Relaxed surfaces of SiGeHf2As2 (P-4m2)

Miller indices refer to the conventional cell with roughly a = 3.6 Å, c = 8.3 Å. A slab's termination, or an adsorbate's site, needn't be the most stable one. Unless it was free, the lattice is the bulk crystal's, which may come from another functional.

A (001) slab (4 As, 2 Ge, 4 Hf and 2 Si atoms), relaxed in r2SCAN:
12
Lattice="3.6199 0 0 0 3.6199 0 0 0 29.6016" pbc="T T F"
As 0 1.81 7.604
Hf 1.81 0 8.477
Si 0 0 10.68
Ge 1.81 1.81 10.689
Hf 0 1.81 12.87
As 1.81 0 13.823
As 0 1.81 15.779
Hf 1.81 0 16.731
Si 0 0 18.921
Ge 1.81 1.81 18.912
Hf 0 1.81 21.125
As 1.81 0 21.997
